Relaxed point defects in BaY2Te4 (Pnma)

Each is one defect in a periodic cell, named by the atoms that it adds and removes. Nearby atoms may have rearranged, and its site needn't be the most stable one. Unless it was free, the lattice is the bulk crystal's, which may come from another functional.

P in place of one Te atom (Ba12PTe47Y24, charge +1), relaxed in r2SCAN+rVV10:
84
Lattice="0 -13.3738 0 -13.7076 0 0 0 0 -16.193" pbc="T T T"
Te -11.957 -10.031 -15.726
Te -11.952 -5.57 -15.724
Te -11.958 -1.125 -15.733
Te -8.112 -10.012 -14.955
Te -8.117 -5.556 -14.929
Te -8.121 -1.107 -14.925
Y -1.12 -10.032 -14.647
Y -1.109 -5.565 -14.633
Y -1.114 -1.118 -14.638
Y -6.035 -12.248 -14.474
Y -6.041 -7.791 -14.454
Y -6.061 -3.33 -14.395
Te -4.054 -10.028 -13.599
Te -4.047 -5.559 -13.607
Te -4.051 -1.11 -13.61
Ba -10.465 -12.274 -13.467
Ba -10.46 -7.78 -13.475
Ba -10.44 -3.319 -13.408
Te -0.403 -12.261 -12.696
Te -0.398 -7.799 -12.696
Te -0.357 -3.33 -12.689
Te -7.249 -12.177 -11.689
Te -7.191 -7.683 -11.618
Te -7.214 -3.186 -11.541
Ba -3.628 -12.301 -10.87
Ba -3.596 -7.789 -10.914
Ba -3.593 -3.351 -10.852
Te -11.076 -10.025 -10.765
Te -10.92 -5.579 -10.688
Te -10.852 -1.043 -10.603
Y -12.977 -12.287 -9.873
Y -8.23 -9.895 -9.895
Y -12.989 -7.766 -9.856
Y -12.874 -3.32 -9.868
Y -7.979 -5.458 -9.669
Y -7.861 -0.869 -9.569
Te -1.405 -10.034 -9.275
Te -1.277 -5.54 -9.331
Te -1.264 -1.13 -9.321
Te -5.111 -5.653 -8.569
Te -5.562 -10.43 -8.453
Te -5.02 -1.167 -8.495
P -7.757 -11.735 -7.905
Te -8.61 -7.734 -7.692
Te -8.599 -3.217 -7.638
Te -12.314 -12.279 -6.904
Te -12.428 -7.817 -6.873
Te -12.45 -3.371 -6.858
Y -5.728 -3.418 -6.563
Y -5.795 -7.821 -6.494
Y -5.641 -12.494 -6.255
Y -0.734 -10.039 -6.303
Y -0.814 -5.6 -6.322
Y -0.765 -1.14 -6.323
Te -2.824 -7.855 -5.556
Ba -9.934 -10.076 -5.485
Te -2.794 -3.351 -5.495
Te -2.717 -12.273 -5.45
Ba -10.109 -5.57 -5.369
Ba -10.181 -1.178 -5.239
Te -6.499 -5.608 -4.591
Te -6.421 -10.066 -4.544
Te -6.587 -1.3 -4.544
Te -13.285 -10.038 -3.507
Te -13.337 -5.589 -3.506
Te -13.341 -1.128 -3.488
Ba -3.27 -5.586 -2.755
Ba -3.241 -10.026 -2.728
Te -9.654 -7.826 -2.651
Ba -3.271 -1.147 -2.712
Te -9.656 -12.263 -2.625
Te -9.68 -3.383 -2.566
Y -7.675 -10.036 -1.759
Y -7.681 -5.602 -1.742
Y -7.706 -1.139 -1.703
Y -12.588 -12.258 -1.558
Y -12.58 -7.806 -1.568
Y -12.61 -3.363 -1.552
Te -5.617 -12.287 -1.279
Te -5.599 -7.809 -1.246
Te -5.622 -3.365 -1.218
Te -1.752 -12.265 -0.473
Te -1.742 -7.795 -0.469
Te -1.762 -3.353 -0.461

P in place of one Te atom (Ba24PTe95Y48, charge -1), loosely relaxed in r2SCAN+rVV10:
168
Lattice="-13.7076 -13.3738 0 13.7076 -13.3738 0 0 -13.3738 16.193" pbc="T T T"
Te 1.76 -23.407 0.469
Te 1.758 -18.951 0.467
Te -11.947 -14.487 0.469
Te 1.757 -14.495 0.477
Te 1.758 -10.027 0.476
Te 1.758 -5.571 0.468
Te -8.099 -18.948 1.225
Te 5.607 -18.945 1.224
Te -8.106 -14.485 1.233
Te 5.609 -14.487 1.221
Te -8.107 -10.032 1.232
Te 5.611 -10.03 1.22
Y -1.09 -23.438 1.601
Y -1.108 -18.954 1.558
Y -1.111 -14.491 1.559
Y 12.617 -14.457 1.599
Y -1.11 -10.029 1.559
Y -1.109 -5.565 1.557
Y -6.041 -21.177 1.768
Y -6.045 -16.715 1.765
Y 7.666 -16.713 1.764
Y -6.049 -12.258 1.768
Y 7.669 -12.259 1.767
Y -6.045 -7.802 1.763
Te -4.043 -23.403 2.595
Te -4.047 -18.946 2.595
Te 9.66 -18.944 2.595
Te -4.049 -14.487 2.597
Te 9.664 -14.488 2.595
Te -4.048 -10.029 2.596
Ba 3.283 -12.259 2.75
Ba 3.244 -25.634 2.791
Ba 3.272 -21.178 2.757
Ba -10.435 -16.715 2.757
Ba 3.279 -16.719 2.751
Ba 3.28 -7.8 2.751
Te -0.365 -21.172 3.501
Te -0.37 -16.719 3.498
Te -0.371 -12.261 3.497
Te -0.37 -7.8 3.498
Te -0.365 -3.347 3.5
Te -0.33 -25.636 3.569
Te -7.226 -21.173 4.596
Te 6.484 -21.166 4.592
Te -7.224 -16.728 4.594
Te 6.482 -16.72 4.596
Te -7.226 -12.259 4.594
Te 6.486 -12.259 4.593
Ba -3.548 -25.633 5.346
Ba 10.13 -21.174 5.346
Ba -3.577 -16.718 5.346
Ba -3.58 -12.259 5.346
Ba -3.571 -21.18 5.351
Ba 10.137 -16.712 5.352
Te 2.807 -27.869 5.521
Te 2.808 -23.399 5.521
Te -10.895 -18.948 5.502
Te 2.812 -18.945 5.503
Te 2.812 -14.488 5.501
Te 2.812 -10.031 5.501
Y 0.81 -30.083 6.334
Y 0.81 -21.185 6.335
Y 0.815 -16.721 6.328
Y 0.815 -12.259 6.324
Y 0.816 -7.799 6.328
Y -7.956 -23.404 6.534
Y 5.74 -23.394 6.523
Y -7.963 -18.948 6.546
Y 5.745 -18.947 6.545
Y -7.968 -14.498 6.523
Y 5.751 -14.489 6.535
Y 0.889 -25.633 6.625
Te -1.238 -27.862 6.861
Te -1.239 -23.405 6.863
Te -1.244 -18.944 6.86
Te 12.464 -18.95 6.861
Te -1.243 -14.487 6.86
Te -1.244 -10.031 6.861
Te -5.096 -27.855 7.623
Te -5.095 -23.41 7.623
Te 8.607 -23.404 7.621
Te -5.095 -18.944 7.626
Te 8.612 -18.947 7.625
Te -5.101 -14.485 7.621
Te 5.088 -25.633 8.529
Te -8.57 -21.18 8.572
Te 5.112 -21.186 8.567
Te -8.596 -16.708 8.566
Te 5.138 -16.717 8.571
Te 5.11 -12.259 8.56
Te 1.251 -30.092 9.329
P 1.121 -25.634 9.342
Te -12.46 -21.168 9.335
Te 1.251 -21.175 9.329
Te 1.246 -16.725 9.333
Te 1.256 -12.259 9.332
Y 7.958 -25.632 9.646
Y -5.731 -25.633 9.656
Y -5.683 -21.179 9.668
Y 7.975 -21.177 9.655
Y -5.733 -16.712 9.656
Y 8.025 -16.712 9.668
Y -0.648 -27.663 9.831
Y -0.647 -23.604 9.832
Y -0.819 -32.286 9.873
Y -0.818 -18.98 9.872
Y -0.803 -14.491 9.869
Y -0.803 -10.027 9.869
Te -2.754 -30.035 10.676
Te -2.814 -25.633 10.7
Te -2.754 -21.232 10.676
Te 10.909 -21.177 10.692
Te -2.799 -16.715 10.691
Te -2.806 -12.259 10.679
Ba 3.459 -27.776 10.755
Ba 3.459 -23.491 10.754
Ba -10.118 -23.399 10.839
Ba 3.588 -18.958 10.83
Ba -10.12 -18.936 10.83
Ba 3.591 -14.495 10.839
Te -6.475 -27.86 11.592
Te 7.218 -27.853 11.578
Te -6.475 -23.404 11.592
Te 7.219 -23.409 11.579
Te -6.464 -18.946 11.592
Te 7.241 -18.944 11.592
Te 0.378 -36.782 12.696
Te 0.375 -32.324 12.7
Te 0.373 -27.863 12.72
Te 0.374 -23.407 12.721
Te 0.377 -18.946 12.7
Te 0.378 -14.486 12.697
Ba -3.243 -32.292 13.415
Ba -3.251 -27.87 13.422
Ba -3.251 -23.398 13.422
Ba 10.441 -23.411 13.442
Ba -3.254 -18.963 13.422
Ba -3.268 -14.48 13.44
Te 4.049 -30.07 13.553
Te -9.653 -25.635 13.59
Te 4.042 -25.632 13.577
Te -9.654 -21.175 13.59
Te 4.049 -21.194 13.556
Te 4.052 -16.72 13.59
Y 6.04 -32.308 14.406
Y -7.655 -27.864 14.418
Y 6.038 -27.858 14.396
Y -7.655 -23.404 14.417
Y 6.036 -23.409 14.395
Y 6.041 -18.957 14.407
Y 1.116 -34.552 14.635
Y 1.127 -30.094 14.63
Y -12.585 -25.634 14.639
Y 1.122 -25.635 14.643
Y 1.128 -21.175 14.63
Y 1.114 -16.716 14.636
Te 8.109 -30.088 14.944
Te 8.103 -25.63 14.949
Te -5.603 -21.168 14.95
Te -5.602 -30.097 14.953
Te -5.595 -25.633 14.956
Te 8.102 -21.183 14.952
Te -1.743 -34.563 15.736
Te -1.74 -30.094 15.727
Te -1.745 -25.633 15.73
Te 11.966 -25.633 15.736
Te -1.739 -21.173 15.727
Te -1.748 -16.704 15.734

Ca in place of one Y atom (Ba12CaTe48Y23, charge +1), loosely relaxed in r2SCAN+rVV10:
84
Lattice="0 -13.3738 0 -13.7076 0 0 0 0 -16.193" pbc="T T T"
Te -11.954 -9.999 -15.687
Te -11.965 -5.587 -15.729
Te -11.954 -1.173 -15.687
Te -8.108 -10.03 -14.961
Te -8.109 -5.567 -14.96
Te -8.113 -1.102 -14.962
Y -1.107 -10.045 -14.631
Y -1.117 -5.579 -14.623
Y -1.105 -1.109 -14.635
Y -6.048 -12.261 -14.432
Y -6.052 -7.803 -14.438
Y -6.056 -3.336 -14.44
Te -4.059 -10.026 -13.599
Te -4.063 -5.563 -13.601
Te -4.056 -1.113 -13.601
Ba -10.457 -12.264 -13.473
Ba -10.44 -7.802 -13.446
Ba -10.438 -3.354 -13.444
Te -0.364 -12.267 -12.678
Te -0.378 -7.805 -12.682
Te -0.375 -3.352 -12.685
Te -7.213 -12.248 -11.595
Te -7.214 -7.788 -11.596
Te -7.212 -3.332 -11.596
Ba -3.57 -12.257 -10.856
Ba -3.562 -7.805 -10.853
Ba -3.578 -3.347 -10.86
Te -10.898 -10.028 -10.695
Te -10.903 -5.569 -10.687
Te -10.902 -1.109 -10.692
Y -12.891 -7.811 -9.852
Y -12.893 -3.35 -9.855
Y -12.888 -12.263 -9.843
Y -7.973 -10.021 -9.66
Y -7.972 -5.562 -9.658
Y -7.974 -1.105 -9.662
Te -1.26 -10.023 -9.341
Te -1.255 -5.572 -9.343
Te -1.255 -1.114 -9.341
Te -5.096 -10.032 -8.572
Te -5.098 -5.577 -8.572
Te -5.098 -1.116 -8.572
Te -8.607 -12.251 -7.628
Te -8.612 -7.794 -7.631
Te -8.607 -3.332 -7.633
Te -12.451 -12.271 -6.832
Te -12.442 -7.8 -6.845
Te -12.443 -3.363 -6.85
Y -5.729 -12.257 -6.539
Y -5.735 -7.798 -6.542
Y -5.734 -3.344 -6.543
Y -0.814 -10.02 -6.311
Y -0.807 -5.575 -6.327
Y -0.81 -1.125 -6.312
Te -2.808 -12.27 -5.502
Te -2.813 -7.797 -5.51
Te -2.812 -3.368 -5.513
Ba -10.15 -10.032 -5.322
Ba -10.125 -5.575 -5.337
Ba -10.135 -1.123 -5.335
Te -6.469 -10.027 -4.603
Te -6.494 -5.574 -4.608
Te -6.483 -1.119 -4.613
Te -13.418 -9.983 -3.51
Te -13.349 -5.587 -3.485
Te -13.373 -1.166 -3.51
Ba -3.212 -10.038 -2.747
Ba -3.277 -5.58 -2.748
Ba -3.252 -1.13 -2.749
Te -9.602 -12.269 -2.627
Te -9.648 -7.812 -2.588
Te -9.65 -3.354 -2.593
Y -7.665 -10.057 -1.774
Y -7.65 -5.579 -1.77
Y -7.647 -1.108 -1.772
Ca -12.55 -12.266 -1.572
Y -12.589 -7.835 -1.558
Y -12.592 -3.34 -1.557
Te -5.584 -12.26 -1.235
Te -5.592 -7.825 -1.25
Te -5.589 -3.359 -1.246
Te -1.753 -7.802 -0.454
Te -1.761 -3.348 -0.451
Te -1.781 -12.261 -0.439

Ca in place of one Y atom (Ba24CaTe96Y47, charge -1), relaxed in r2SCAN+rVV10:
168
Lattice="-13.7076 -13.3738 0 13.7076 -13.3738 0 0 -13.3738 16.193" pbc="T T T"
Te 1.753 -23.406 0.456
Te 1.748 -18.947 0.461
Te -11.954 -14.49 0.456
Te 1.751 -14.488 0.467
Te 1.751 -10.034 0.467
Te 1.748 -5.575 0.461
Te -8.1 -18.95 1.224
Te 5.606 -18.945 1.224
Te -8.107 -14.489 1.233
Te 5.605 -14.489 1.227
Te -8.107 -10.032 1.233
Te 5.605 -10.031 1.227
Y -1.112 -23.422 1.56
Y -1.116 -18.951 1.555
Y -1.114 -14.489 1.558
Y 12.596 -14.47 1.562
Y -1.114 -10.03 1.558
Y -1.116 -5.567 1.555
Y -6.041 -21.177 1.773
Y -6.047 -16.715 1.769
Y 7.665 -16.717 1.772
Y -6.054 -12.259 1.771
Y 7.669 -12.26 1.78
Y -6.047 -7.804 1.769
Te -4.053 -23.402 2.597
Te -4.05 -18.944 2.591
Te 9.658 -18.948 2.59
Te -4.049 -14.485 2.595
Te 9.654 -14.492 2.596
Te -4.049 -10.032 2.594
Ba 3.276 -21.17 2.744
Ba -10.431 -16.726 2.743
Ba 3.27 -16.719 2.745
Ba 3.273 -12.26 2.744
Ba 3.27 -7.801 2.745
Ba 3.245 -25.634 2.789
Te -0.384 -25.631 3.468
Te -0.375 -21.171 3.484
Te -0.374 -16.717 3.492
Te -0.372 -12.26 3.496
Te -0.373 -7.802 3.492
Te -0.374 -3.348 3.485
Te -7.23 -21.177 4.596
Te 6.502 -21.16 4.594
Te -7.205 -16.733 4.594
Te 6.478 -16.717 4.596
Te -7.218 -12.261 4.595
Te 6.484 -12.261 4.601
Ba 10.125 -21.172 5.345
Ba -3.581 -16.721 5.345
Ba -3.586 -12.26 5.349
Ba -3.526 -25.633 5.358
Ba -3.577 -21.178 5.354
Ba 10.13 -16.715 5.354
Te 2.848 -27.932 5.454
Te 2.848 -23.338 5.455
Te -10.902 -18.963 5.495
Te 2.805 -18.933 5.495
Te 2.803 -14.484 5.495
Te 2.803 -10.036 5.495
Y 0.811 -30.067 6.318
Ca 0.857 -25.636 6.345
Y 0.81 -21.204 6.318
Y 0.81 -16.722 6.321
Y 0.807 -12.26 6.323
Y 0.809 -7.799 6.321
Y -7.97 -23.406 6.532
Y 5.724 -23.398 6.516
Y -7.972 -18.948 6.531
Y 5.735 -18.947 6.531
Y -7.983 -14.497 6.517
Y 5.737 -14.489 6.533
Te -1.275 -27.913 6.867
Te -1.275 -23.356 6.869
Te 12.461 -18.958 6.853
Te -1.246 -18.937 6.854
Te -1.25 -14.487 6.856
Te -1.25 -10.033 6.856
Te -5.117 -27.858 7.625
Te -5.117 -23.407 7.625
Te 8.602 -23.399 7.624
Te -5.105 -18.949 7.627
Te 8.603 -18.942 7.627
Te -5.104 -14.492 7.625
Te 5.101 -25.635 8.551
Te -8.6 -21.178 8.564
Te 5.114 -21.174 8.566
Te -8.593 -16.723 8.566
Te 5.107 -16.719 8.565
Te 5.098 -12.261 8.562
Te 1.26 -30.098 9.333
Te -12.456 -21.177 9.33
Te 1.258 -21.17 9.332
Te 1.252 -16.719 9.33
Te 1.249 -12.261 9.329
Te 1.255 -25.634 9.413
Y 7.961 -25.633 9.645
Y -5.74 -25.633 9.652
Y -5.731 -21.182 9.653
Y 7.972 -21.173 9.653
Y -5.735 -16.719 9.653
Y 7.976 -16.711 9.653
Y -0.797 -27.848 9.842
Y -0.796 -23.42 9.843
Y -0.807 -32.311 9.857
Y -0.807 -18.957 9.857
Y -0.809 -14.491 9.861
Y -0.809 -10.03 9.862
Te -2.803 -30.093 10.697
Te -2.812 -25.633 10.691
Te -2.803 -21.175 10.698
Te 10.907 -21.173 10.688
Te -2.8 -16.72 10.688
Te -2.805 -12.26 10.684
Ba 3.578 -27.859 10.837
Ba -10.123 -23.405 10.84
Ba 3.577 -23.41 10.837
Ba 3.588 -18.952 10.84
Ba -10.119 -18.945 10.839
Ba 3.585 -14.491 10.84
Te -6.48 -27.861 11.595
Te 7.231 -27.861 11.587
Te -6.48 -23.405 11.595
Te 7.231 -23.405 11.588
Te -6.472 -18.95 11.591
Te 7.235 -18.942 11.592
Te 0.377 -36.778 12.685
Te 0.375 -32.32 12.69
Te 0.367 -27.874 12.704
Te 0.366 -23.393 12.704
Te 0.375 -18.947 12.69
Te 0.377 -14.49 12.685
Ba -3.265 -32.319 13.439
Ba -3.267 -27.862 13.432
Ba -3.267 -23.405 13.433
Ba 10.441 -23.403 13.438
Ba -3.264 -18.948 13.439
Ba -3.267 -14.491 13.438
Te 4.052 -30.095 13.593
Te -9.654 -25.636 13.587
Te 4.05 -25.636 13.596
Te -9.657 -21.179 13.59
Te 4.052 -21.178 13.594
Te 4.051 -16.72 13.59
Y 6.048 -32.323 14.413
Y -7.661 -27.864 14.422
Y 6.047 -27.864 14.414
Y -7.66 -23.408 14.422
Y 6.048 -23.407 14.414
Y 6.049 -18.947 14.413
Y 1.112 -34.552 14.629
Y 1.114 -30.091 14.63
Y -12.592 -25.635 14.629
Y 1.111 -25.634 14.623
Y 1.115 -21.177 14.63
Y 1.112 -16.717 14.629
Te -5.601 -30.091 14.954
Te 8.105 -30.094 14.957
Te -5.601 -25.635 14.956
Te 8.104 -25.635 14.961
Te -5.602 -21.177 14.954
Te 8.106 -21.176 14.957
Te -1.751 -34.548 15.715
Te -1.752 -30.088 15.724
Te -1.752 -25.633 15.726
Te 11.955 -25.635 15.696
Te -1.751 -21.177 15.725
Te -1.751 -16.717 15.716

One Y vacancy (Ba12Te48Y23), relaxed in r2SCAN+rVV10:
83
Lattice="0 -13.3738 0 -13.7076 -13.3738 0 0 -13.3738 -16.193" pbc="T T T"
Te -11.968 -32.297 -15.761
Te -11.952 -27.869 -15.752
Te -11.952 -36.784 -15.74
Te -8.123 -32.326 -14.995
Te -8.148 -27.854 -14.971
Te -8.138 -23.423 -14.98
Y -1.119 -18.984 -14.651
Y -1.11 -23.501 -14.615
Y -1.114 -14.442 -14.63
Y -6.076 -30.082 -14.454
Y -6.066 -21.2 -14.468
Y -6.076 -25.642 -14.424
Te -4.068 -18.952 -13.668
Te -4.071 -27.88 -13.624
Te -4.068 -23.423 -13.608
Ba -10.425 -34.551 -13.462
Ba -10.444 -30.094 -13.441
Ba -10.558 -25.642 -13.287
Te -0.386 -16.755 -12.75
Te -0.428 -21.245 -12.651
Te -0.401 -12.294 -12.701
Te -7.205 -25.651 -11.593
Te -7.171 -21.141 -11.623
Te -7.21 -16.729 -11.613
Ba -3.471 -25.703 -10.879
Ba -3.639 -21.135 -10.931
Ba -3.59 -16.76 -10.878
Te -10.797 -23.313 -10.778
Te -10.902 -32.326 -10.721
Te -10.927 -27.961 -10.731
Y -12.93 -30.075 -9.911
Y -12.77 -21.235 -9.871
Y -8.082 -27.876 -9.718
Y -7.984 -23.387 -9.727
Y -7.979 -18.947 -9.687
Te -1.245 -19.074 -9.359
Te -1.369 -14.648 -9.393
Te -0.785 -10.492 -9.144
Te -5.016 -23.397 -8.62
Te -5.103 -18.942 -8.589
Te -5.156 -14.48 -8.621
Te -8.667 -25.623 -7.641
Te -8.601 -21.171 -7.648
Te -8.6 -16.729 -7.641
Te -12.742 -25.336 -7.518
Te -12.451 -30.01 -6.892
Te -12.458 -21.105 -6.834
Y -5.748 -21.176 -6.572
Y -5.729 -16.699 -6.565
Y -5.76 -12.251 -6.587
Y -0.879 -14.428 -6.482
Y -0.807 -18.874 -6.365
Y -0.887 -9.885 -6.188
Te -2.804 -16.671 -5.503
Te -2.83 -12.213 -5.483
Te -2.845 -7.695 -5.461
Ba -10.166 -23.371 -5.42
Ba -10.133 -18.924 -5.377
Ba -10.052 -14.527 -5.362
Te -6.496 -23.398 -4.639
Te -6.482 -18.934 -4.633
Te -6.48 -14.473 -4.624
Te -13.273 -27.778 -3.643
Te -13.288 -23.423 -3.507
Te -13.34 -18.934 -3.517
Ba -3.262 -14.474 -2.774
Te -9.659 -21.167 -2.65
Te -9.644 -12.248 -2.675
Ba -3.299 -10.022 -2.731
Ba -3.26 -5.541 -2.727
Te -9.652 -16.706 -2.631
Y -7.661 -18.941 -1.805
Y -7.66 -14.472 -1.776
Y -7.673 -10.026 -1.794
Y -12.56 -25.647 -1.564
Y -12.592 -21.165 -1.562
Y -12.608 -16.674 -1.623
Te -5.602 -16.702 -1.266
Te -5.601 -7.794 -1.278
Te -5.601 -12.25 -1.248
Te -1.742 -12.271 -0.552
Te -1.744 -7.832 -0.487
Te -1.74 -3.332 -0.5
